Relaxed structures from a DFT study of the fcc Al(111) / about 10 Å of melt-quenched TiN / fcc Al(111) junction

They can include metastable forms and reference structures, such as a clean host or a free molecule. Learned potentials proposed many of the starting structures, and made any amorphous part.

One of the parted halves (Al48), relaxed in r2SCAN with the first 24 atoms held:
48
Lattice="9.7849 0 0 -4.8924 8.4739 0 0 0 44" pbc="T T F"
Al 3.262 0 6.5
Al 8.154 0 6.5
Al 0.815 1.412 6.5
Al 5.708 1.412 6.5
Al -1.631 2.825 6.5
Al 3.262 2.825 6.5
Al 0.815 4.237 6.5
Al 5.708 4.237 6.5
Al -1.631 5.649 6.5
Al 3.262 5.649 6.5
Al -4.077 7.062 6.5
Al 0.815 7.062 6.5
Al 1.631 0 8.806
Al 6.523 0 8.806
Al -0.815 1.412 8.806
Al 4.077 1.412 8.806
Al 1.631 2.825 8.806
Al 6.523 2.825 8.806
Al -0.815 4.237 8.806
Al 4.077 4.237 8.806
Al -3.262 5.649 8.806
Al 1.631 5.649 8.806
Al -0.815 7.062 8.806
Al 4.077 7.062 8.806
Al 2.454 1.411 11.101
Al 7.346 1.412 11.101
Al 0.008 2.823 11.1
Al 4.899 2.824 11.101
Al -2.439 4.236 11.101
Al 2.453 4.237 11.102
Al 0.007 5.649 11.1
Al 4.899 5.647 11.101
Al -2.439 7.06 11.101
Al 2.454 7.061 11.101
Al -4.885 8.472 11.1
Al 0.007 8.473 11.102
Al 0.819 1.41 13.434
Al 5.711 1.41 13.435
Al -1.627 2.823 13.433
Al 3.264 2.823 13.436
Al 0.819 4.235 13.435
Al 5.711 4.235 13.435
Al -1.628 5.648 13.434
Al 3.265 5.647 13.436
Al -4.073 7.059 13.434
Al 0.819 7.061 13.435
Al -1.627 8.472 13.435
Al 3.265 8.472 13.434

One of the parted halves (Al72N38Ti38), relaxed in r2SCAN with the first 24 atoms held:
148
Lattice="9.7849 0 0 -4.8924 8.4739 0 0 0 44" pbc="T T F"
Al 2.571 0.456 35.108
Al 7.463 0.456 35.108
Al 0.124 1.868 35.108
Al 5.017 1.868 35.108
Al 2.571 3.28 35.108
Al 7.463 3.28 35.108
Al 0.124 4.693 35.108
Al 5.017 4.693 35.108
Al -2.322 6.105 35.108
Al 2.571 6.105 35.108
Al 0.124 7.517 35.108
Al 5.017 7.517 35.108
Al 0.94 0.456 37.415
Al 5.832 0.456 37.415
Al 3.386 1.868 37.415
Al 8.278 1.868 37.415
Al 0.94 3.28 37.415
Al 5.832 3.28 37.415
Al -1.506 4.693 37.415
Al 3.386 4.693 37.415
Al 0.94 6.105 37.415
Al 5.832 6.105 37.415
Al -1.506 7.517 37.415
Al 3.386 7.517 37.415
Al 8.814 1.315 14.69
Al -0.813 5.009 15.1
Al 1.77 5.35 15.608
Al 1.265 0.321 15.776
Al 6.492 1.107 15.943
Al 3.592 1.602 15.949
Al 0.73 2.924 16.039
Al 3.506 7.548 16.052
Al 5.193 3.607 16.323
Al -0.051 7.046 16.629
N 4.922 0.423 16.763
Al 7.858 3.158 16.762
Al -2.859 5.782 16.936
N 1.887 4.062 17.075
N 3.939 7.434 17.874
Ti 3.135 5.405 18.005
Ti -0.299 1.166 18.069
Ti 0.154 4.771 18.141
Ti -1.948 8.361 18.073
N -2.148 4.434 18.221
N -0.764 6.719 18.364
Ti 2.238 2.571 18.523
Ti 5.484 1.356 18.661
Ti 5.542 4.289 19.025
Ti 5.463 7.195 19.098
N 1.216 0.613 19.229
N 1.71 5.977 19.19
N 3.682 1.334 19.312
N 0.362 3.122 19.356
N 3.55 4.089 19.433
Ti -1.697 3.055 19.542
Ti 2.779 7.688 19.482
Ti -2.105 5.922 19.651
N 5.993 0.049 19.952
N 6.05 2.683 20.126
Ti 0.254 6.847 20.251
Ti 1.713 4.364 20.461
N 5.882 5.616 20.561
Ti 2.666 0.308 20.768
Ti 0.229 1.723 20.888
Ti 4.068 2.669 20.866
Ti 7.04 1.047 21.323
Ti 4.033 5.79 21.272
N -1.49 6.983 21.274
N 3.119 7.611 21.454
N -1.482 2.78 21.561
Ti 6.562 3.811 21.769
N 0.889 5.683 21.8
N 1.066 0.157 22.04
N 3.091 4.102 21.95
N 3.714 1.272 22.234
Ti -3.274 6.687 22.222
Ti -0.799 5.948 22.909
Ti 1.676 7.165 22.997
N 4.791 6.162 23.104
Ti 4.267 8.212 23.067
Ti 1.444 4.315 23.212
Ti 2.062 1.546 23.262
N 7.31 0.728 23.415
Ti 5.276 1.263 23.469
Ti -1.2 2.532 23.497
N 5.722 3.294 23.47
Ti 4.009 4.409 23.753
N -0.006 7.446 24.025
N -2.453 6.096 24.08
N -0.196 4.4 24.211
N 2.344 5.823 24.216
N 2.403 3.142 24.545
N 2.326 0.589 24.861
Ti 5.628 6.366 24.934
N 4.204 7.884 25.124
Ti -1.617 7.486 25.26
Ti 7.391 0.736 25.401
Ti -1.695 4.715 25.429
N 5.418 1.314 25.5
N 8.007 2.65 25.477
Ti 5.894 3.282 25.498
Ti 0.691 5.961 25.457
N 4.529 4.81 25.739
Ti 3.416 1.985 25.829
Ti 0.724 3.285 25.773
Ti 3.205 6.304 25.871
Ti 0.707 0.469 25.969
N -0.867 6.2 26.743
Al 5.103 0.022 26.936
N -3.382 7.35 26.863
N 1.876 7.645 26.876
N 1.648 4.88 26.993
N 6.748 4.409 27.102
Al 7.887 2.947 27.493
Al 4.91 4.699 27.677
Al -2.421 6.058 27.88
Al -0.002 4.927 28.003
Al 2.627 0.413 28.08
Al 2.45 3.412 28.062
Al 7.504 0.451 28.259
Al 0.286 1.818 28.277
Al 2.361 6.232 28.299
Al 4.978 7.427 28.257
Al 4.863 2.116 28.433
Al -1.523 4.701 30.305
Al -1.528 7.497 30.306
Al 3.412 4.664 30.392
Al 5.834 6.061 30.389
Al 0.941 0.43 30.517
Al 5.792 0.449 30.461
Al 8.281 1.929 30.459
Al 0.959 3.306 30.455
Al 5.857 3.321 30.535
Al 0.882 6.116 30.466
Al 3.351 7.54 30.52
Al 3.312 1.848 30.556
Al -0.718 6.097 32.747
Al -3.131 7.501 32.747
Al 4.179 0.435 32.783
Al 9.089 0.459 32.792
Al 1.73 1.877 32.818
Al 6.635 1.86 32.799
Al -0.696 3.297 32.783
Al 4.189 3.286 32.794
Al 1.755 4.702 32.759
Al 6.657 4.703 32.805
Al 4.205 6.101 32.784
Al 1.731 7.517 32.794
